Relaxed surfaces of CsO12Ba12 (Fmmm)

Miller indices refer to the conventional cell with roughly a = 5.4 Å, b = 29.4 Å, c = 16.3 Å. A slab's termination, or an adsorbate's site, needn't be the most stable one. Unless it was free, the lattice is the bulk crystal's, which may come from another functional.

A (010) slab (24 Ba, 2 Cs and 24 O atoms), relaxed in r2SCAN+rVV10:
50
Lattice="5.4332 0 0 0 16.3081 0 0 0 31.1253" pbc="T T F"
Cs 0 0 8.223
O 0 0 11.264
Ba 2.717 0 11.39
Ba 0 2.779 11.381
Ba 2.717 5.444 11.379
Ba 0 8.154 11.411
Ba 2.717 10.864 11.379
Ba 0 13.529 11.381
O 2.717 2.723 11.622
O 0 5.467 11.615
O 2.717 8.154 11.611
O 0 10.841 11.615
O 2.717 13.585 11.622
O 2.717 0 13.996
O 0 2.691 13.986
O 2.717 5.435 13.999
O 2.717 10.873 13.999
O 0 13.617 13.986
Ba 0 0 14.102
O 0 8.154 14.119
Ba 2.717 2.728 14.165
Ba 0 5.441 14.175
Ba 2.717 8.154 14.181
Ba 0 10.868 14.175
Ba 2.717 13.58 14.165
Ba 2.717 0 16.944
Ba 0 2.713 16.95
Ba 0 13.595 16.95
O 0 0 17.006
Ba 2.717 5.426 16.96
Ba 0 8.154 17.023
Ba 2.717 10.882 16.96
O 2.717 2.719 17.127
O 0 5.463 17.139
O 2.717 8.154 17.13
O 0 10.845 17.139
O 2.717 13.589 17.127
O 2.717 0 19.514
O 0 2.687 19.51
O 2.717 5.431 19.504
O 2.717 10.877 19.504
O 0 13.621 19.51
Ba 0 0 19.714
Ba 2.717 2.71 19.747
Ba 0 5.375 19.745
Ba 2.717 8.154 19.735
Ba 0 10.933 19.745
Ba 2.717 13.598 19.747
O 0 8.154 19.862
Cs 0 8.154 22.902

A (011) slab (36 Ba, 3 Cs and 36 O atoms), relaxed in r2SCAN+rVV10:
75
Lattice="5.4332 0 0 0 16.8497 0 0 0 36.9918" pbc="T T F"
Ba 0 14.927 8.314
O 2.717 14.794 8.51
Ba 2.717 8.286 8.914
O 0 8.25 9.19
Ba 2.717 12.591 9.552
O 0 12.781 9.64
O 2.717 6.388 10.485
Ba 2.717 16.325 10.517
Ba 0 6.343 10.632
O 0 16.139 10.566
Cs 2.717 3.516 10.669
Ba 0 10.164 10.892
O 2.717 9.882 10.951
O 2.717 14.003 11.8
Ba 0 13.95 11.978
O 0 8.017 12.494
Ba 2.717 7.839 12.711
Ba 0 0.926 12.865
O 2.717 0.876 12.907
Ba 2.717 11.621 13.308
O 0 11.494 13.463
O 0 15.519 14.236
Ba 2.717 15.436 14.271
Ba 0 9.3 14.79
O 2.717 9.531 14.751
Ba 2.717 2.38 15.172
O 0 2.109 15.266
Ba 0 13.009 15.738
O 2.717 12.963 15.704
O 2.717 0.075 16.498
Ba 0 16.809 16.615
Ba 2.717 10.72 17.139
O 0 10.693 17.168
Ba 0 3.727 17.445
O 2.717 3.506 17.64
O 0 14.261 18.119
Ba 2.717 14.447 18.064
Cs 0 7.892 18.496
Ba 2.717 1.337 18.928
O 0 1.523 18.873
O 2.717 12.278 19.352
Ba 0 12.057 19.547
O 0 5.091 19.824
Ba 2.717 5.064 19.853
Ba 0 15.825 20.377
O 2.717 15.709 20.494
Ba 0 2.775 21.254
O 2.717 2.821 21.287
O 0 13.675 21.726
Ba 2.717 13.403 21.82
O 2.717 6.253 22.24
Ba 0 6.483 22.202
Ba 2.717 0.348 22.721
O 0 0.265 22.756
O 0 4.29 23.529
Ba 2.717 4.163 23.684
Ba 0 14.858 24.127
O 2.717 14.908 24.085
Ba 2.717 7.945 24.281
O 0 7.767 24.498
Ba 0 1.834 25.014
O 2.717 1.781 25.192
O 2.717 5.902 26.04
Ba 0 5.62 26.1
Cs 2.717 12.268 26.323
Ba 0 9.441 26.359
O 0 16.495 26.426
O 2.717 9.396 26.507
Ba 2.717 16.309 26.475
O 0 3.003 27.352
Ba 2.717 3.193 27.44
O 0 7.534 27.802
Ba 2.717 7.498 28.078
O 2.717 0.989 28.481
Ba 0 0.857 28.678

A (001) slab (24 Ba, 2 Cs and 24 O atoms), relaxed in r2SCAN+rVV10 with the first 17 atoms held:
50
Lattice="5.4332 0 0 -2.7166 14.7453 0 0 0 29.9931" pbc="T T F"
Ba 2.717 3.186 13.575
O 0 3.46 13.649
O 2.717 5.797 13.645
Ba 0 5.995 13.623
Ba 2.717 8.751 13.623
O 0 8.948 13.645
O 2.717 11.285 13.649
Ba 0 11.559 13.575
Cs 2.717 0 16.344
Ba 0 3.23 16.344
O 2.717 3.176 16.344
O 0 5.898 16.344
Ba 2.717 5.928 16.344
Ba 0 8.817 16.344
O 2.717 8.847 16.344
Ba 2.717 11.516 16.344
O 0 11.569 16.344
Cs 0 0 7.684
Ba 0 5.954 8.153
Ba 2.717 8.791 8.153
Ba 2.717 3.345 8.274
O 2.717 5.896 8.299
O 0 8.849 8.299
Ba 0 11.4 8.274
O 0 3.34 8.377
O 2.717 11.406 8.377
O 2.717 3.434 10.819
O 0 5.864 10.787
O 2.717 8.881 10.787
O 0 11.311 10.819
Ba 0 3.172 10.93
Ba 2.717 6.024 10.91
Ba 0 8.722 10.91
Ba 2.717 11.574 10.93
Ba 2.717 3.214 19.122
O 0 3.432 19.146
O 2.717 5.871 19.125
Ba 0 6.03 19.081
Ba 2.717 8.715 19.081
O 0 8.875 19.125
O 2.717 11.314 19.146
Ba 0 11.532 19.122
O 2.717 3.542 21.62
O 0 11.203 21.62
Ba 0 3.338 21.718
O 0 5.857 21.693
O 2.717 8.888 21.693
Ba 2.717 11.407 21.718
Ba 2.717 6.002 21.853
Ba 0 8.743 21.853

A (010) slab (12 Ba, 1 Cs and 12 O atoms), relaxed in r2SCAN+rVV10 with the first 6 atoms held:
25
Lattice="5.4332 0 0 -2.7166 8.154 0 0 0 27.9493" pbc="T T F"
Ba 2.717 0 13.831
Ba 0 2.721 13.765
Ba 2.717 5.433 13.765
O 0 0 13.861
O 2.717 2.699 13.962
O 0 5.455 13.962
Ba 2.717 0 8.227
Ba 0 2.718 8.209
Ba 2.717 5.436 8.209
O 0 0 8.394
O 2.717 2.704 8.408
O 0 5.45 8.408
O 0 2.724 10.804
O 2.717 5.43 10.804
O 2.717 0 10.897
Ba 0 0 10.988
Ba 2.717 2.717 10.979
Ba 0 5.437 10.979
O 0 2.697 16.297
O 2.717 5.457 16.297
Ba 0 0 16.533
O 2.717 0 16.62
Ba 2.717 2.771 16.573
Ba 0 5.383 16.573
Cs 2.717 0 19.752

A (013) slab (48 Ba, 4 Cs and 48 O atoms), relaxed in r2SCAN+rVV10 with the first 43 atoms held:
100
Lattice="5.4332 0 0 0 44.981 0 0 0 26.5449" pbc="T T F"
Ba 0 12.344 11.39
Ba 0 27.304 11.448
O 2.717 27.357 11.439
O 2.717 12.088 11.513
O 2.717 42.067 11.468
Ba 0 42.35 11.491
Ba 2.717 9.591 11.946
O 0 9.789 11.932
Ba 2.717 24.65 11.938
O 0 24.679 11.932
O 0 39.769 11.896
Ba 2.717 39.579 11.953
Ba 0 6.88 12.446
O 2.717 6.69 12.503
Ba 0 21.809 12.461
O 2.717 21.78 12.467
O 2.717 36.671 12.467
Ba 0 36.869 12.453
Ba 2.717 4.11 12.908
O 0 4.392 12.931
O 0 34.371 12.886
O 0 19.102 12.96
Ba 2.717 19.155 12.951
Ba 2.717 34.116 13.009
Cs 0 15.979 13.536
Ba 2.717 12.803 14.121
O 0 12.856 14.112
O 0 27.566 14.141
Ba 2.717 42.824 14.063
Ba 2.717 27.849 14.164
O 0 42.568 14.186
Ba 0 10.149 14.611
O 2.717 10.178 14.605
Ba 0 25.078 14.626
O 2.717 25.268 14.569
Ba 0 40.071 14.619
O 2.717 40.269 14.605
O 0 7.279 15.14
Ba 2.717 7.308 15.134
O 0 22.17 15.14
Ba 2.717 22.368 15.126
Ba 2.717 37.36 15.119
O 0 37.17 15.176
Cs 0 43.574 6.797
Ba 2.717 26.722 8.841
Ba 2.717 11.733 8.89
O 0 41.64 8.919
O 0 11.539 8.995
O 0 26.499 9.026
Ba 2.717 41.668 8.955
Ba 0 9.087 9.246
Ba 0 39.068 9.247
O 2.717 9.276 9.342
Ba 0 24.067 9.259
O 2.717 24.278 9.35
O 2.717 39.165 9.388
Ba 2.717 6.379 9.747
Ba 2.717 21.399 9.757
Ba 2.717 36.311 9.778
O 0 6.242 9.896
O 0 21.205 9.915
O 0 36.281 9.902
Ba 0 3.77 10.349
Ba 0 18.75 10.306
O 2.717 4.018 10.441
Ba 0 33.775 10.386
O 2.717 19.036 10.455
Cs 2.717 30.616 10.504
O 2.717 33.802 10.493
Ba 0 4.636 15.65
Ba 0 19.626 15.707
Ba 0 34.613 15.675
O 2.717 19.874 15.764
O 2.717 34.868 15.794
O 2.717 4.652 15.893
O 2.717 43.189 16.604
Cs 2.717 1.356 16.745
O 2.717 12.957 16.653
O 2.717 27.98 16.688
Ba 0 28.192 16.705
Ba 0 43.202 16.684
Ba 0 13.212 16.772
O 0 40.743 17.14
O 0 10.769 17.151
O 0 25.736 17.166
Ba 2.717 10.575 17.326
Ba 2.717 25.596 17.339
Ba 2.717 40.651 17.297
O 2.717 7.757 17.711
O 2.717 22.758 17.716
O 2.717 37.842 17.684
Ba 0 7.908 17.795
Ba 0 22.894 17.822
Ba 0 37.907 17.806
O 0 5.476 18.063
O 0 20.453 18.096
O 0 35.456 18.075
Ba 2.717 5.304 18.322
Ba 2.717 20.276 18.259
Ba 2.717 35.317 18.257

A (011) slab (24 Ba, 2 Cs and 24 O atoms), relaxed in r2SCAN+rVV10 with the first 25 atoms held:
50
Lattice="5.4332 0 0 0 16.8497 0 0 0 32.2846" pbc="T T F"
Ba 2.717 16.667 12.907
O 0 16.464 13.105
O 2.717 10.325 13.346
Ba 0 10.509 13.269
Cs 2.717 3.946 13.789
O 2.717 14.416 14.232
Ba 0 14.233 14.308
O 0 8.278 14.473
Ba 2.717 8.074 14.67
O 2.717 1.167 15.326
Ba 0 1.12 15.352
Ba 2.717 11.821 15.642
O 0 11.659 15.757
O 0 15.634 16.643
Ba 2.717 15.608 16.658
O 2.717 9.615 16.892
Ba 0 9.34 16.959
O 0 2.222 17.821
Ba 2.717 2.498 17.754
Ba 0 13.08 18.055
O 2.717 13.054 18.07
O 2.717 0.179 18.956
Ba 0 0.017 19.071
O 0 10.671 19.387
Ba 2.717 10.718 19.362
Ba 2.717 13.858 8.355
O 0 13.779 8.551
Ba 0 11.508 9.551
O 2.717 11.657 9.655
O 2.717 15.085 10.584
Ba 0 15.305 10.572
Ba 2.717 9.094 10.923
O 0 9.048 11.083
O 0 12.944 11.815
Ba 2.717 12.877 11.97
Ba 0 6.866 12.301
O 2.717 6.944 12.386
O 2.717 3.384 20.105
Ba 0 3.624 20.05
Ba 2.717 14.529 20.376
O 0 14.394 20.521
Cs 0 8.154 21.032
O 0 1.434 21.284
Ba 2.717 1.391 21.507
O 2.717 12.279 21.7
Ba 0 12.126 21.797
O 2.717 15.635 22.747
Ba 0 15.863 22.83
O 0 13.599 23.823
Ba 2.717 13.464 24.006

A (111) slab (36 Ba, 3 Cs and 36 O atoms), relaxed in r2SCAN+rVV10:
75
Lattice="8.5947 0 0 0.8587 14.9688 0 0 0 32.0999" pbc="T T F"
O 5.512 3.657 8.406
Ba 5.399 6.046 8.555
Ba 7.826 3.118 8.901
O 7.729 5.78 9.516
O 5.437 8.738 9.494
Ba 5.266 11.096 9.872
O 1.636 3.221 9.981
Ba 7.882 8.486 10.074
Ba 4.189 2.76 10.243
Ba 1.674 5.642 10.282
Cs 7.865 14.066 10.561
O 7.605 11.142 10.787
O 4.308 5.395 10.877
O 1.653 8.499 11.208
O 6.99 2.487 11.301
Ba 4.24 8.038 11.665
Ba 1.674 10.926 11.743
Ba 6.843 5.141 11.914
O 4.308 10.61 12.132
Ba 0.953 2.284 12.207
O 6.931 7.972 12.572
O 0.873 4.976 12.687
O 3.514 2.39 13.131
Ba 6.822 10.501 13.203
Ba 0.852 7.656 13.511
Ba 3.461 4.845 13.579
Ba 6.011 1.942 13.765
O 0.834 10.234 13.993
O 3.483 7.705 14.39
O 6.02 4.582 14.454
O 8.574 2.001 14.807
Ba 3.398 10.199 14.95
Ba 6.008 7.374 15.137
Ba 8.596 4.477 15.283
Ba 2.578 1.555 15.475
O 5.987 10.095 15.753
O 2.623 4.101 16.006
Cs 6.019 13.194 16.05
O 8.556 7.317 16.093
O 5.192 1.324 16.347
Ba 8.601 9.863 16.625
Ba 2.583 6.942 16.817
Ba 5.171 4.045 16.963
Ba 7.781 1.219 17.15
O 2.604 9.418 17.293
O 5.159 6.837 17.646
O 7.696 3.713 17.71
O 1.75 1.185 18.107
Ba 5.168 9.477 18.335
Ba 7.717 6.574 18.521
Ba 1.732 3.762 18.588
Ba 4.357 0.918 18.897
O 7.665 9.028 18.969
O 1.711 6.443 19.413
O 4.248 3.447 19.528
Ba 1.631 9.135 19.893
O 6.871 0.809 19.968
Ba 4.336 6.278 20.186
Ba 0.91 0.493 20.357
Ba 6.938 3.381 20.435
O 4.189 8.932 20.799
O 0.931 2.92 20.892
O 6.871 6.023 21.222
O 3.573 0.276 21.312
Cs 4.172 12.321 21.539
Ba 0.91 5.777 21.818
Ba 6.99 8.658 21.857
Ba 3.297 2.933 22.026
O 0.948 8.197 22.119
Ba 5.913 0.323 22.228
O 5.741 2.68 22.606
O 3.449 5.638 22.584
Ba 3.353 8.301 23.199
Ba 5.78 5.373 23.545
O 5.667 7.761 23.694
